Relaxed structures: P63/mmc Ti3Al(10-10) on I41/a NbO2(100)

3 cells of Ti3Al(10-10) on 1 of NbO2(100), with [1-210] along [001]; the film is strained by +4.3% and −1.3% in the plane and −1.6% along its normal. The learned potential PET-MAD placed the film on the substrate, for up to three pairs of terminations. DFT then relaxed up to 6 Å on each side of the interface, with the rest of the substrate held and the rest of the film rigid, and the same atoms of each slab alone.

The interface (18 Al, 64 Nb, 128 O and 54 Ti atoms), relaxed in r2SCAN+rVV10:
264
Lattice="5.9858 0 0 0 13.6852 0 0 0 53.76" pbc="T T F"
O 2.247 1.688 6.786
O 5.225 1.68 6.761
O 2.239 8.528 6.787
O 5.245 8.522 6.76
O 3.689 6.521 7.83
O 0.797 13.363 7.826
Nb 0.73 1.835 7.918
O 3.688 3.659 7.876
O 0.794 6.401 7.925
Nb 3.754 8.677 7.92
O 0.803 10.501 7.874
O 3.689 13.244 7.928
Nb 3.747 1.511 7.973
O 0.775 3.794 7.97
Nb 0.737 8.352 7.971
O 3.709 10.637 7.967
Nb 5.046 5.095 8.281
Nb 5.429 11.939 8.272
Nb 2.394 5.099 8.45
Nb 2.096 11.942 8.453
O 2.241 1.684 9.389
O 5.243 1.673 9.375
O 2.243 8.525 9.389
O 5.228 8.515 9.374
O 5.508 5.253 10.066
O 4.971 12.094 10.061
O 2.179 5.16 10.264
O 2.309 12 10.267
Nb 2.046 1.789 11.425
O 3.749 3.117 11.412
Nb 2.44 8.63 11.424
O 0.732 9.96 11.411
O 0.789 0.217 11.451
O 3.704 0.452 11.482
O 0.727 3.298 11.478
Nb 3.945 5.079 11.476
O 3.696 7.058 11.454
O 0.78 7.298 11.486
O 3.75 10.142 11.477
Nb 0.543 11.921 11.476
Nb 5.366 1.757 11.647
Nb 5.105 8.603 11.648
Nb 0.636 5.369 11.677
Nb 3.858 12.209 11.672
O 2.236 5.128 12.911
O 2.253 11.971 12.911
O 5.288 5.133 13.068
O 5.187 11.976 13.068
O 2.295 1.71 13.417
O 2.194 8.552 13.417
O 5.229 1.714 13.574
O 5.246 8.557 13.574
Nb 2.424 5.131 14.822
Nb 2.066 11.974 14.822
Nb 3.587 1.562 14.947
O 0.74 3.753 14.949
O 0.733 6.486 14.947
Nb 0.902 8.405 14.947
O 3.749 10.595 14.949
O 3.756 13.328 14.947
Nb 0.927 1.842 14.952
O 3.792 3.596 14.954
O 3.807 6.674 14.958
Nb 3.562 8.685 14.952
O 0.698 10.439 14.954
O 0.683 13.516 14.958
Nb 5.084 5.126 15.101
Nb 5.391 11.969 15.101
O 5.222 1.717 16.307
O 5.253 8.56 16.307
O 2.31 1.705 16.495
O 2.179 8.548 16.495
O 2.179 5.137 16.832
O 2.31 11.98 16.832
O 5.253 5.126 17.02
O 5.222 11.968 17.02
Nb 5.391 1.716 18.226
Nb 5.084 8.559 18.226
O 0.683 0.169 18.369
O 3.756 0.357 18.381
O 3.749 3.09 18.378
O 0.698 3.247 18.373
Nb 3.562 5.001 18.375
Nb 0.902 5.28 18.38
O 3.807 7.011 18.369
O 0.733 7.2 18.381
O 0.74 9.933 18.378
O 3.792 10.089 18.373
Nb 0.927 11.843 18.375
Nb 3.587 12.123 18.38
Nb 2.066 1.711 18.506
Nb 2.424 8.554 18.506
O 5.246 5.128 19.753
O 5.229 11.971 19.753
O 2.194 5.133 19.91
O 2.295 11.976 19.91
O 5.187 1.71 20.259
O 5.288 8.552 20.259
O 2.253 1.714 20.416
O 2.236 8.557 20.416
Nb 5.059 5.131 21.664
Nb 5.416 11.974 21.664
Nb 3.895 1.562 21.79
Nb 0.569 1.842 21.795
O 3.69 3.596 21.797
O 0.756 3.753 21.792
O 0.763 6.486 21.789
O 3.676 6.674 21.801
Nb 0.595 8.405 21.79
Nb 3.92 8.685 21.795
O 0.799 10.439 21.797
O 3.733 10.595 21.792
O 3.726 13.328 21.789
O 0.814 13.516 21.801
Nb 2.398 5.126 21.944
Nb 2.091 11.969 21.944
O 2.26 1.717 23.149
O 2.229 8.56 23.149
O 5.172 1.705 23.337
O 5.303 8.548 23.337
O 5.303 5.137 23.675
O 5.172 11.98 23.675
O 2.229 5.126 23.863
O 2.26 11.968 23.863
Nb 2.091 1.716 25.068
Nb 2.398 8.559 25.068
O 0.814 0.169 25.211
O 3.726 0.357 25.223
O 3.733 3.09 25.22
O 0.799 3.247 25.216
Nb 3.92 5.001 25.218
Nb 0.595 5.28 25.223
O 3.676 7.011 25.211
O 0.763 7.2 25.223
O 0.756 9.933 25.22
O 3.69 10.089 25.216
Nb 0.569 11.843 25.218
Nb 3.895 12.123 25.223
Nb 5.416 1.711 25.348
Nb 5.059 8.554 25.348
O 2.236 5.128 26.596
O 2.253 11.971 26.596
O 5.288 5.133 26.753
O 5.187 11.976 26.753
O 2.295 1.71 27.102
O 2.194 8.552 27.102
O 5.229 1.714 27.259
O 5.246 8.557 27.259
O 0.76 3.764 28.54
Nb 2.38 5.176 28.515
Nb 2.095 11.969 28.508
O 0.725 13.507 28.544
Nb 3.595 1.56 28.598
Nb 0.913 1.864 28.581
O 3.695 3.616 28.573
O 3.729 13.316 28.582
Nb 5.042 5.131 28.666
O 0.672 6.482 28.691
O 3.805 6.683 28.674
Nb 0.888 8.428 28.715
Nb 3.575 8.687 28.711
O 0.696 10.459 28.77
O 3.753 10.647 28.759
Nb 5.4 12.003 28.8
O 5.231 1.753 29.83
O 2.248 1.562 30.085
O 5.224 8.523 30.124
O 2.248 8.473 30.224
O 2.203 5.142 30.517
O 5.275 4.566 30.589
O 2.245 12.279 30.661
O 5.24 12.374 30.732
Nb 5.243 2.524 31.591
Nb 3.667 4.717 31.927
Nb 2.254 2.193 31.986
Nb 0.827 4.716 31.952
O 3.766 6.955 32.139
O 0.765 9.856 32.149
O 3.727 9.872 32.145
Nb 0.869 12.58 32.128
Nb 3.624 12.552 32.114
O 0.559 0.848 32.169
O 3.939 0.832 32.169
O 0.73 6.966 32.153
Nb 5.232 8.459 32.208
Nb 2.248 8.424 32.355
O 3.706 3.093 33.248
O 0.82 3.099 33.282
O 5.246 11.761 33.306
O 2.241 11.598 33.404
O 5.246 5.128 33.464
O 2.255 5.246 33.468
Ti 3.776 6.485 34.143
Ti 0.715 10.359 34.068
Ti 3.782 10.366 34.07
Ti 0.87 1.29 34.187
Ti 3.64 1.288 34.184
Ti 0.729 6.498 34.153
Ti 2.255 3.724 34.832
Al 5.248 3.915 34.983
Ti 2.249 12.83 34.977
Al 5.245 12.784 34.965
Ti 2.257 8.406 35.187
Al 5.24 8.418 35.164
Ti 5.246 1.473 36.537
Al 2.253 1.493 36.584
Al 2.253 6.056 36.64
Al 2.249 10.647 36.668
Ti 5.243 10.613 36.731
Ti 5.24 6.133 36.775
Ti 0.801 3.777 37.309
Ti 3.709 3.775 37.309
Ti 0.8 12.899 37.383
Ti 3.704 12.896 37.381
Ti 0.83 8.352 37.488
Ti 3.672 8.353 37.493
Ti 0.812 1.504 39.128
Ti 3.688 1.499 39.128
Ti 0.812 6.066 39.128
Ti 3.688 6.06 39.128
Ti 0.812 10.628 39.128
Ti 3.688 10.622 39.128
Ti 5.241 3.783 39.844
Ti 5.241 8.344 39.844
Ti 5.241 12.906 39.844
Al 2.249 3.781 39.895
Al 2.249 8.343 39.895
Al 2.249 12.905 39.895
Al 5.244 1.502 41.517
Al 5.244 6.063 41.517
Al 5.244 10.625 41.517
Ti 2.251 1.501 41.568
Ti 2.251 6.063 41.568
Ti 2.251 10.624 41.568
Ti 0.694 3.777 42.284
Ti 3.801 3.787 42.286
Ti 0.694 8.339 42.284
Ti 3.801 8.349 42.286
Ti 0.694 12.901 42.284
Ti 3.801 12.911 42.286
Ti 0.705 1.501 44.026
Ti 3.798 1.504 44.024
Ti 0.705 6.063 44.026
Ti 3.798 6.066 44.024
Ti 0.705 10.625 44.026
Ti 3.798 10.628 44.024
Al 5.243 3.782 44.738
Al 5.243 8.344 44.738
Al 5.243 12.906 44.738
Ti 2.251 3.784 44.759
Ti 2.251 8.345 44.759
Ti 2.251 12.907 44.759
Ti 5.245 1.499 46.394
Ti 5.245 6.06 46.394
Ti 5.245 10.622 46.394
Al 2.252 1.5 46.451
Al 2.252 6.061 46.451
Al 2.252 10.623 46.451
Ti 0.708 3.782 47.062
Ti 3.793 3.781 47.062
Ti 0.708 8.343 47.062
Ti 3.793 8.343 47.062
Ti 0.708 12.905 47.062
Ti 3.793 12.904 47.062

The strained slab of P63/mmc Ti3Al(10-10) alone (18 Al and 54 Ti atoms), relaxed in r2SCAN+rVV10:
72
Lattice="5.9858 0 0 0 13.6852 0 0 0 25.92" pbc="T T F"
Ti 0.78 1.588 6.582
Ti 3.656 1.589 6.582
Ti 0.78 6.15 6.582
Ti 3.656 6.15 6.582
Ti 0.78 10.712 6.582
Ti 3.655 10.712 6.582
Al 5.211 3.87 7.183
Al 5.211 8.431 7.183
Al 5.211 12.993 7.183
Ti 2.217 3.869 7.279
Ti 2.217 8.431 7.279
Ti 2.217 12.993 7.279
Al 2.218 1.589 8.903
Ti 5.211 1.589 8.882
Al 2.218 6.151 8.903
Ti 5.211 6.151 8.882
Al 2.218 10.712 8.903
Ti 5.211 10.713 8.882
Ti 0.784 3.87 9.645
Ti 3.651 3.869 9.645
Ti 0.784 8.432 9.645
Ti 3.651 8.431 9.645
Ti 0.784 12.994 9.645
Ti 3.651 12.993 9.645
Ti 0.782 1.592 11.383
Ti 3.657 1.586 11.382
Ti 3.657 6.148 11.382
Ti 0.782 6.154 11.383
Ti 0.782 10.715 11.383
Ti 3.657 10.709 11.382
Al 2.219 3.868 12.149
Ti 5.211 3.87 12.099
Al 2.219 8.43 12.149
Ti 5.211 8.432 12.099
Al 2.219 12.992 12.149
Ti 5.211 12.993 12.099
Ti 2.22 1.588 13.823
Al 5.213 1.589 13.772
Ti 2.22 6.15 13.823
Al 5.213 6.151 13.772
Ti 2.22 10.712 13.823
Al 5.213 10.712 13.772
Ti 0.663 3.865 14.539
Ti 3.771 3.875 14.541
Ti 0.663 8.426 14.539
Ti 3.771 8.436 14.541
Ti 0.663 12.988 14.539
Ti 3.771 12.998 14.541
Ti 0.675 1.589 16.28
Ti 3.768 1.591 16.279
Ti 0.675 6.15 16.28
Ti 3.768 6.153 16.279
Ti 0.675 10.712 16.28
Ti 3.768 10.715 16.279
Ti 2.22 3.871 17.014
Al 5.212 3.87 16.993
Ti 2.22 8.433 17.014
Al 5.212 8.432 16.993
Ti 2.22 12.995 17.014
Al 5.212 12.993 16.993
Ti 5.214 1.586 18.649
Ti 5.214 6.148 18.649
Ti 5.214 10.709 18.649
Al 2.221 1.587 18.706
Al 2.221 6.149 18.706
Al 2.221 10.71 18.706
Ti 0.678 3.869 19.317
Ti 3.762 3.868 19.317
Ti 0.678 8.431 19.317
Ti 3.762 8.43 19.317
Ti 0.678 12.992 19.317
Ti 3.762 12.992 19.317

The interface (18 Al, 64 Nb, 128 O and 54 Ti atoms), relaxed in r2SCAN+rVV10:
264
Lattice="5.9858 0 0 0 13.6852 0 0 0 53.76" pbc="T T F"
O 2.233 5.157 6.797
O 5.246 5.159 6.762
O 2.253 11.996 6.797
O 5.226 12.002 6.761
O 0.7 0.311 7.821
O 3.791 7.154 7.822
O 3.783 0.438 7.919
O 0.696 3.177 7.852
Nb 3.761 5 7.921
O 0.705 7.281 7.919
O 3.791 10.02 7.853
Nb 0.722 11.843 7.92
O 3.759 3.042 7.951
Nb 0.733 5.329 7.98
O 0.723 9.885 7.953
Nb 3.751 12.172 7.982
Nb 2.052 1.737 8.259
Nb 2.44 8.581 8.255
Nb 5.388 1.738 8.431
Nb 5.089 8.579 8.437
O 5.229 5.137 9.381
O 2.248 5.172 9.396
O 2.238 12.019 9.396
O 5.244 11.978 9.381
O 2.506 1.6 10.054
O 1.983 8.455 10.051
O 5.174 1.679 10.241
O 5.3 8.516 10.246
O 0.76 3.716 11.428
Nb 2.452 5.073 11.442
O 3.723 10.561 11.426
Nb 2.036 11.924 11.442
Nb 0.946 1.758 11.47
O 3.784 3.545 11.471
O 0.725 6.392 11.479
O 3.836 6.625 11.48
Nb 3.54 8.605 11.467
O 0.708 10.391 11.472
O 3.765 13.233 11.48
O 0.636 13.468 11.481
Nb 3.626 1.474 11.656
Nb 5.11 5.058 11.653
Nb 0.864 8.317 11.654
Nb 5.362 11.897 11.654
O 5.222 1.717 12.882
O 5.253 8.56 12.882
O 2.31 1.705 13.07
O 2.179 8.548 13.07
O 2.179 5.137 13.408
O 2.31 11.98 13.408
O 5.253 5.126 13.596
O 5.222 11.968 13.596
Nb 5.391 1.716 14.801
Nb 5.084 8.559 14.801
O 0.683 0.169 14.944
O 0.698 3.247 14.949
O 3.807 7.011 14.944
O 3.792 10.089 14.949
O 3.756 0.357 14.956
O 3.749 3.09 14.953
Nb 3.562 5.001 14.95
Nb 0.902 5.28 14.956
O 0.733 7.2 14.956
O 0.74 9.933 14.953
Nb 0.927 11.843 14.95
Nb 3.587 12.123 14.956
Nb 2.066 1.711 15.081
Nb 2.424 8.554 15.081
O 5.246 5.128 16.329
O 5.229 11.971 16.329
O 2.194 5.133 16.486
O 2.295 11.976 16.486
O 5.187 1.71 16.835
O 5.288 8.552 16.835
O 2.253 1.714 16.992
O 2.236 8.557 16.992
Nb 5.059 5.131 18.24
Nb 5.416 11.974 18.24
Nb 3.895 1.562 18.366
Nb 0.569 1.842 18.37
O 3.69 3.596 18.372
O 0.756 3.753 18.367
O 0.763 6.486 18.365
O 3.676 6.674 18.377
Nb 0.595 8.405 18.366
Nb 3.92 8.685 18.37
O 0.799 10.439 18.372
O 3.733 10.595 18.367
O 3.726 13.328 18.365
O 0.814 13.516 18.377
Nb 2.398 5.126 18.52
Nb 2.091 11.969 18.52
O 2.26 1.717 19.725
O 2.229 8.56 19.725
O 5.172 1.705 19.913
O 5.303 8.548 19.913
O 5.303 5.137 20.251
O 5.172 11.98 20.251
O 2.229 5.126 20.439
O 2.26 11.968 20.439
Nb 2.091 1.716 21.644
Nb 2.398 8.559 21.644
O 0.814 0.169 21.787
O 3.726 0.357 21.799
O 3.733 3.09 21.796
O 0.799 3.247 21.791
Nb 3.92 5.001 21.793
Nb 0.595 5.28 21.798
O 3.676 7.011 21.787
O 0.763 7.2 21.799
O 0.756 9.933 21.796
O 3.69 10.089 21.791
Nb 0.569 11.843 21.793
Nb 3.895 12.123 21.798
Nb 5.416 1.711 21.924
Nb 5.059 8.554 21.924
O 2.236 5.128 23.172
O 2.253 11.971 23.172
O 5.288 5.133 23.328
O 5.187 11.976 23.328
O 2.295 1.71 23.678
O 2.194 8.552 23.678
O 5.229 1.714 23.834
O 5.246 8.557 23.834
Nb 2.424 5.131 25.082
Nb 2.066 11.974 25.082
Nb 3.587 1.562 25.208
Nb 0.927 1.842 25.213
O 3.792 3.596 25.215
O 0.74 3.753 25.21
O 0.733 6.486 25.207
O 3.807 6.674 25.219
Nb 0.902 8.405 25.208
Nb 3.562 8.685 25.213
O 0.698 10.439 25.215
O 3.749 10.595 25.21
O 3.756 13.328 25.207
O 0.683 13.516 25.219
Nb 5.084 5.126 25.362
Nb 5.391 11.969 25.362
O 5.222 1.717 26.567
O 5.253 8.56 26.567
O 2.31 1.705 26.755
O 2.179 8.548 26.755
O 2.179 5.137 27.093
O 2.31 11.98 27.093
O 5.253 5.126 27.281
O 5.222 11.968 27.281
O 0.659 0.158 28.538
Nb 5.347 1.689 28.482
Nb 5.111 8.541 28.514
O 3.74 0.347 28.637
O 3.691 3.062 28.604
O 0.72 3.227 28.59
Nb 3.638 4.969 28.57
Nb 0.872 5.274 28.613
O 3.765 7.034 28.568
O 0.757 7.209 28.613
Nb 2.014 1.661 28.656
Nb 2.438 8.562 28.742
O 0.748 9.888 28.73
Nb 0.881 11.841 28.721
Nb 3.591 12.106 28.701
O 3.829 10.075 28.779
O 5.234 5.14 29.865
O 2.271 5.249 30.006
O 5.283 12.066 30.098
O 2.23 12.112 30.211
O 5.243 1.753 30.518
O 2.262 1.687 30.572
O 2.253 8.313 30.742
O 5.241 8.319 30.704
Nb 0.742 2.271 31.831
Nb 3.764 2.265 31.826
Nb 2.258 4.723 31.925
Nb 5.249 4.705 31.862
O 0.742 6.175 31.999
O 3.77 6.17 32.007
Nb 0.715 8.19 32.135
Nb 3.786 8.17 32.15
O 0.766 10.797 32.136
O 3.736 10.811 32.133
O 0.74 13.641 32.13
O 3.764 13.636 32.128
Nb 5.245 12.198 32.205
Nb 2.248 12.233 32.351
O 0.78 3.888 33.195
O 3.732 3.882 33.194
O 2.256 1.77 33.323
O 2.256 9.084 33.322
O 5.237 9.111 33.329
O 5.244 1.858 33.371
Ti 0.75 0.525 34.082
Ti 3.754 0.518 34.083
Ti 0.794 5.775 34.062
Ti 3.714 5.764 34.074
Ti 0.735 10.338 34.079
Ti 3.764 10.346 34.078
Ti 2.25 3.292 34.731
Al 5.243 3.091 34.923
Ti 2.25 7.899 34.901
Al 5.244 7.906 34.887
Al 5.247 12.297 35.121
Ti 2.247 12.31 35.153
Al 2.251 5.522 36.493
Ti 5.247 5.523 36.532
Al 2.254 0.97 36.564
Al 2.253 10.05 36.617
Ti 5.248 0.887 36.717
Ti 5.247 10.089 36.707
Ti 0.803 3.24 37.239
Ti 3.7 3.241 37.238
Ti 0.797 7.797 37.306
Ti 3.706 7.795 37.305
Ti 0.834 12.355 37.43
Ti 3.671 12.353 37.427
Ti 3.693 0.95 39.059
Ti 0.818 0.956 39.059
Ti 0.818 5.517 39.059
Ti 3.693 5.511 39.059
Ti 0.818 10.079 39.059
Ti 3.693 10.073 39.059
Al 2.255 3.232 39.826
Ti 5.247 3.234 39.775
Al 2.255 7.794 39.826
Ti 5.247 7.796 39.775
Al 2.255 12.356 39.826
Ti 5.247 12.357 39.775
Al 5.249 0.953 41.448
Al 5.249 5.514 41.448
Al 5.249 10.076 41.448
Ti 2.256 0.952 41.499
Ti 2.256 5.514 41.499
Ti 2.256 10.076 41.499
Ti 0.699 3.228 42.215
Ti 3.807 3.239 42.217
Ti 0.699 7.79 42.215
Ti 3.807 7.8 42.217
Ti 0.699 12.352 42.215
Ti 3.807 12.362 42.217
Ti 0.711 0.952 43.957
Ti 3.804 0.955 43.955
Ti 0.711 5.514 43.957
Ti 3.804 5.517 43.955
Ti 0.711 10.076 43.957
Ti 3.804 10.079 43.955
Ti 2.256 3.235 44.69
Al 5.248 3.234 44.669
Ti 2.256 7.797 44.69
Al 5.248 7.795 44.669
Ti 2.256 12.358 44.69
Al 5.248 12.357 44.669
Ti 5.25 0.95 46.325
Ti 5.25 5.512 46.325
Ti 5.25 10.073 46.325
Al 2.257 0.951 46.382
Al 2.257 5.513 46.382
Al 2.257 10.074 46.382
Ti 0.714 3.233 46.993
Ti 3.798 3.232 46.993
Ti 0.714 7.795 46.993
Ti 3.798 7.794 46.993
Ti 0.714 12.356 46.993
Ti 3.798 12.355 46.993

The interface (18 Al, 64 Nb, 128 O and 54 Ti atoms), relaxed in r2SCAN+rVV10:
264
Lattice="5.9858 0 0 0 13.6852 0 0 0 53.76" pbc="T T F"
O 2.233 5.157 6.616
O 5.246 5.159 6.581
O 2.253 11.996 6.616
O 5.226 12.002 6.58
O 0.7 0.311 7.64
O 3.791 7.154 7.641
O 3.783 0.438 7.737
O 0.696 3.177 7.671
Nb 3.761 5 7.74
O 0.705 7.281 7.738
O 3.791 10.02 7.672
Nb 0.722 11.843 7.739
O 3.759 3.042 7.77
Nb 0.733 5.329 7.799
O 0.723 9.885 7.772
Nb 3.751 12.172 7.801
Nb 2.052 1.737 8.078
Nb 2.44 8.581 8.073
Nb 5.388 1.738 8.25
Nb 5.089 8.579 8.256
O 5.229 5.137 9.2
O 2.248 5.172 9.215
O 2.238 12.019 9.215
O 5.244 11.978 9.2
O 2.506 1.6 9.873
O 1.983 8.455 9.87
O 5.174 1.679 10.06
O 5.3 8.516 10.065
O 0.76 3.716 11.247
O 3.723 10.561 11.245
Nb 0.946 1.758 11.288
O 3.784 3.545 11.29
Nb 2.452 5.073 11.261
O 0.725 6.392 11.298
O 3.836 6.625 11.299
Nb 3.54 8.605 11.286
O 0.708 10.391 11.291
Nb 2.036 11.924 11.261
O 3.765 13.233 11.299
O 0.636 13.468 11.3
Nb 3.626 1.474 11.475
Nb 5.11 5.058 11.473
Nb 0.864 8.317 11.473
Nb 5.362 11.897 11.473
O 5.222 1.717 12.701
O 5.253 8.56 12.701
O 2.31 1.705 12.889
O 2.179 8.548 12.889
O 2.179 5.137 13.227
O 2.31 11.98 13.227
O 5.253 5.126 13.415
O 5.222 11.968 13.415
Nb 5.391 1.716 14.62
Nb 5.084 8.559 14.62
O 0.683 0.169 14.763
O 3.756 0.357 14.775
O 3.749 3.09 14.772
O 0.698 3.247 14.768
Nb 3.562 5.001 14.769
Nb 0.902 5.28 14.774
O 3.807 7.011 14.763
O 0.733 7.2 14.775
O 0.74 9.933 14.772
O 3.792 10.089 14.768
Nb 0.927 11.843 14.769
Nb 3.587 12.123 14.774
Nb 2.066 1.711 14.9
Nb 2.424 8.554 14.9
O 5.246 5.128 16.148
O 5.229 11.971 16.148
O 2.194 5.133 16.305
O 2.295 11.976 16.305
O 5.187 1.71 16.654
O 5.288 8.552 16.654
O 2.253 1.714 16.811
O 2.236 8.557 16.811
Nb 5.059 5.131 18.059
Nb 5.416 11.974 18.059
Nb 3.895 1.562 18.184
Nb 0.569 1.842 18.189
O 3.69 3.596 18.191
O 0.756 3.753 18.186
O 0.763 6.486 18.184
O 3.676 6.674 18.195
Nb 0.595 8.405 18.184
Nb 3.92 8.685 18.189
O 0.799 10.439 18.191
O 3.733 10.595 18.186
O 3.726 13.328 18.184
O 0.814 13.516 18.195
Nb 2.398 5.126 18.338
Nb 2.091 11.969 18.338
O 2.26 1.717 19.544
O 2.229 8.56 19.544
O 5.172 1.705 19.732
O 5.303 8.548 19.732
O 5.303 5.137 20.07
O 5.172 11.98 20.07
O 2.229 5.126 20.258
O 2.26 11.968 20.258
Nb 2.091 1.716 21.463
Nb 2.398 8.559 21.463
O 0.814 0.169 21.606
O 3.726 0.357 21.618
O 3.733 3.09 21.615
O 0.799 3.247 21.61
Nb 3.92 5.001 21.612
Nb 0.595 5.28 21.617
O 3.676 7.011 21.606
O 0.763 7.2 21.618
O 0.756 9.933 21.615
O 3.69 10.089 21.61
Nb 0.569 11.843 21.612
Nb 3.895 12.123 21.617
Nb 5.416 1.711 21.743
Nb 5.059 8.554 21.743
O 2.236 5.128 22.991
O 2.253 11.971 22.991
O 5.288 5.133 23.147
O 5.187 11.976 23.147
O 2.295 1.71 23.497
O 2.194 8.552 23.497
O 5.229 1.714 23.653
O 5.246 8.557 23.653
Nb 2.424 5.131 24.901
Nb 2.066 11.974 24.901
Nb 3.587 1.562 25.027
Nb 0.927 1.842 25.032
O 3.792 3.596 25.034
O 0.74 3.753 25.029
O 0.733 6.486 25.026
O 3.807 6.674 25.038
Nb 0.902 8.405 25.027
Nb 3.562 8.685 25.032
O 0.698 10.439 25.034
O 3.749 10.595 25.029
O 3.756 13.328 25.026
O 0.683 13.516 25.038
Nb 5.084 5.126 25.181
Nb 5.391 11.969 25.181
O 5.222 1.717 26.386
O 5.253 8.56 26.386
O 2.31 1.705 26.574
O 2.179 8.548 26.574
O 2.179 5.137 26.912
O 2.31 11.98 26.912
O 5.253 5.126 27.1
O 5.222 11.968 27.1
Nb 5.411 1.724 28.27
O 0.678 0.174 28.405
O 3.826 6.984 28.361
O 0.783 7.209 28.403
Nb 5.122 8.562 28.356
O 3.799 0.361 28.475
Nb 2.098 1.675 28.54
O 3.753 3.074 28.453
O 0.78 3.226 28.483
Nb 3.565 5.015 28.455
Nb 0.856 5.303 28.464
Nb 2.476 8.582 28.517
O 0.769 9.946 28.464
O 3.859 10.146 28.494
Nb 0.933 11.859 28.504
Nb 3.588 12.112 28.523
O 5.267 5.044 29.836
O 2.183 5.328 29.953
O 5.314 12.008 29.995
O 2.215 12.012 30.08
O 5.288 1.65 30.296
O 5.541 8.482 30.418
O 2.226 1.651 30.488
O 2.118 8.497 30.47
O 3.473 3.671 31.287
Nb 3.865 8.488 31.34
O 3.86 6.594 31.536
Nb 0.658 1.902 31.781
Nb 3.987 1.889 31.77
Nb 5.099 4.856 31.833
O 3.754 10.47 31.909
Nb 5.396 11.97 31.942
Nb 2.413 5.179 31.973
Nb 0.851 8.266 32.04
O 0.743 10.372 32.004
O 0.634 6.274 32.104
O 3.792 13.494 32.098
O 0.741 13.573 32.083
Nb 2.137 11.974 32.199
O 0.864 3.814 32.424
O 2.587 8.544 33.145
O 5.104 8.595 33.169
O 2.359 1.622 33.274
O 5.301 1.541 33.421
Al 3.728 10.005 33.791
Al 3.649 0.13 33.953
Ti 0.642 9.987 33.997
Ti 0.745 0.205 34.134
Ti 0.786 5.333 34.164
Al 3.799 5.193 34.32
Ti 2.401 2.825 34.808
Ti 5.19 2.871 34.831
Ti 2.303 7.529 34.837
Ti 5.286 7.558 34.882
Ti 2.278 11.898 35.133
Ti 5.147 11.905 35.125
Ti 2.303 0.526 36.643
Ti 5.143 0.5 36.633
Ti 2.269 9.661 36.646
Ti 5.164 9.691 36.629
Ti 2.263 5.105 36.652
Ti 5.22 5.121 36.664
Ti 0.745 2.792 37.309
Al 3.746 2.822 37.362
Ti 0.735 7.396 37.362
Al 3.741 7.407 37.359
Ti 0.74 11.956 37.446
Al 3.719 11.937 37.496
Al 0.742 0.546 39.037
Al 0.742 5.107 39.037
Al 0.742 9.669 39.037
Ti 3.735 0.545 39.088
Ti 3.735 5.107 39.088
Ti 3.735 9.668 39.088
Ti 2.178 2.821 39.804
Ti 5.285 2.831 39.806
Ti 2.178 7.383 39.804
Ti 5.285 7.393 39.806
Ti 2.178 11.945 39.804
Ti 5.285 11.955 39.806
Ti 2.179 0.543 41.539
Ti 5.289 0.548 41.539
Ti 2.179 5.104 41.539
Ti 5.289 5.11 41.539
Ti 2.179 9.666 41.539
Ti 5.289 9.672 41.539
Al 0.74 2.825 42.306
Ti 3.732 2.827 42.255
Al 0.74 7.387 42.306
Ti 3.732 7.388 42.255
Al 0.74 11.949 42.306
Ti 3.732 11.95 42.255
Al 3.734 0.547 43.905
Al 3.734 5.109 43.905
Al 3.734 9.67 43.905
Ti 0.745 0.544 44
Ti 0.745 5.105 44
Ti 0.745 9.667 44
Ti 2.279 2.825 44.696
Ti 5.179 2.827 44.692
Ti 2.279 7.387 44.696
Ti 5.179 7.388 44.692
Ti 2.279 11.948 44.696
Ti 5.179 11.95 44.692
Ti 2.32 0.545 46.373
Ti 5.173 0.548 46.366
Ti 2.32 5.106 46.373
Ti 5.173 5.109 46.366
Ti 2.32 9.668 46.373
Ti 5.173 9.671 46.366
Ti 0.742 2.826 47.03
Ti 0.742 7.388 47.03
Ti 0.742 11.949 47.03
Al 3.74 2.826 47.168
Al 3.74 7.388 47.168
Al 3.74 11.949 47.168

The strained slab of P63/mmc Ti3Al(10-10) alone (18 Al and 54 Ti atoms), relaxed in r2SCAN+rVV10:
72
Lattice="5.9858 0 0 0 13.6852 0 0 0 26.88" pbc="T T F"
Ti 0.562 0.516 6.934
Al 3.554 0.516 6.917
Ti 0.563 5.077 6.934
Al 3.554 5.077 6.917
Ti 0.561 9.639 6.934
Al 3.554 9.639 6.917
Ti 2.075 2.797 7.712
Ti 5.035 2.796 7.712
Ti 2.074 7.358 7.712
Ti 5.034 7.358 7.712
Ti 2.074 11.92 7.712
Ti 5.034 11.92 7.712
Ti 2.102 0.516 9.411
Ti 5.007 0.516 9.41
Ti 2.102 5.078 9.411
Ti 5.007 5.077 9.41
Ti 2.102 9.639 9.411
Ti 5.007 9.639 9.41
Ti 0.56 2.797 10.147
Ti 0.56 7.358 10.147
Ti 0.56 11.92 10.147
Al 3.554 2.797 10.154
Al 3.554 7.358 10.154
Al 3.554 11.92 10.154
Al 0.563 0.516 11.804
Al 0.563 5.078 11.804
Al 0.563 9.639 11.804
Ti 3.556 0.515 11.855
Ti 3.556 5.077 11.855
Ti 3.556 9.639 11.855
Ti 1.999 2.792 12.571
Ti 5.106 2.802 12.573
Ti 1.999 7.354 12.571
Ti 5.106 7.364 12.573
Ti 1.999 11.915 12.571
Ti 5.106 11.925 12.573
Ti 2 0.513 14.306
Ti 5.111 0.519 14.306
Ti 2 5.075 14.306
Ti 5.111 5.081 14.306
Ti 2 9.636 14.306
Ti 5.111 9.642 14.306
Ti 3.554 2.797 15.023
Ti 3.554 7.359 15.023
Ti 3.554 11.921 15.023
Al 0.562 2.796 15.073
Al 0.562 7.357 15.073
Al 0.562 11.919 15.073
Al 3.555 0.517 16.673
Al 3.555 5.079 16.673
Al 3.555 9.641 16.673
Ti 0.566 0.514 16.768
Ti 0.566 5.076 16.768
Ti 0.566 9.638 16.768
Ti 2.1 2.795 17.463
Ti 5 2.797 17.459
Ti 2.1 7.357 17.463
Ti 5 7.359 17.459
Ti 2.1 11.919 17.463
Ti 5 11.921 17.459
Ti 2.141 0.515 19.14
Ti 4.994 0.518 19.134
Ti 2.141 5.077 19.14
Ti 4.994 5.08 19.134
Ti 2.141 9.639 19.14
Ti 4.994 9.642 19.134
Ti 0.563 2.796 19.798
Ti 0.563 7.358 19.798
Ti 0.563 11.92 19.798
Al 3.561 2.796 19.936
Al 3.561 7.358 19.936
Al 3.561 11.92 19.936
